Relaxed surfaces of LaAuMn2Te2O12 (P-1)

Miller indices refer to the conventional cell with roughly a = 5.1 Å, b = 5.1 Å, c = 10.8 Å, alpha = 85.9°, beta = 98.3°, gamma = 120.0°. A slab's termination, or an adsorbate's site, needn't be the most stable one. Unless it was free, the lattice is the bulk crystal's, which may come from another functional.

A (001) slab with CO added as an adsorbate (Au2CLa2Mn4O25Te4), relaxed in r2SCAN with the first 25 atoms held:
38
Lattice="5.0789 0 0 -0.0503 8.8431 0 0 0 26.5289" pbc="T T F"
Au 3.079 8.823 7.307
O 0.072 0.008 8.279
O 2.128 1.704 8.302
O 2.144 7.057 8.323
O 4.758 2.72 8.356
O 2.479 4.447 8.401
O 4.631 6.044 8.371
Te 3.157 2.959 9.347
Mn 0.6 1.471 9.356
Mn 3.104 5.855 9.393
Te 0.543 7.322 9.357
O 1.202 8.815 10.429
O 4.092 1.624 10.459
O 1.573 2.697 10.488
O 3.748 4.404 10.538
O 1.508 6.086 10.511
O 4.035 7.212 10.478
La 3.105 0.003 12.014
La 0.643 4.374 12.019
O 2.174 1.68 13.544
O 2.19 7.134 13.522
O -0.051 8.816 13.495
O 4.734 2.752 13.573
O 2.495 4.405 13.603
O 4.742 6.008 13.555
Te 0.593 1.399 14.668
Mn 3.185 2.945 14.663
Te 3.156 5.89 14.694
Mn 0.606 7.329 14.654
O 1.227 8.781 15.641
O 4.083 1.675 15.674
O 1.58 2.749 15.694
O 3.767 4.358 15.701
O 1.533 6.089 15.679
O 4.148 7.18 15.665
Au 0.937 3.84 17.28
C 0.438 4.743 18.813
O 0.128 5.305 19.746

A (001) slab with NO added as an adsorbate (Au2La2Mn4NO25Te4, net moment 1 μB), relaxed in r2SCAN with the first 25 atoms held:
38
Lattice="5.0789 0 0 -0.0503 8.8431 0 0 0 26.5289" pbc="T T F"
Au 3.079 8.823 7.307
O 0.072 0.008 8.279
O 2.128 1.704 8.302
O 2.144 7.057 8.323
O 4.758 2.72 8.356
O 2.479 4.447 8.401
O 4.631 6.044 8.371
Te 3.157 2.959 9.347
Mn 0.6 1.471 9.356
Mn 3.104 5.855 9.393
Te 0.543 7.322 9.357
O 1.202 8.815 10.429
O 4.092 1.624 10.459
O 1.573 2.697 10.488
O 3.748 4.404 10.538
O 1.508 6.086 10.511
O 4.035 7.212 10.478
La 3.105 0.003 12.014
La 0.643 4.374 12.019
O 2.174 1.68 13.544
O 2.19 7.134 13.522
O -0.051 8.816 13.495
O 4.734 2.752 13.573
O 2.495 4.405 13.603
O 4.742 6.008 13.555
Te 0.592 1.401 14.671
Mn 3.183 2.941 14.664
Te 3.157 5.889 14.691
Mn 0.604 7.332 14.651
O 1.226 8.778 15.641
O 4.078 1.67 15.672
O 1.585 2.746 15.697
O 3.77 4.359 15.699
O 1.533 6.086 15.68
O 4.147 7.178 15.666
Au 0.916 3.939 17.208
N 0.33 4.946 18.717
O 0.81 5.835 19.278
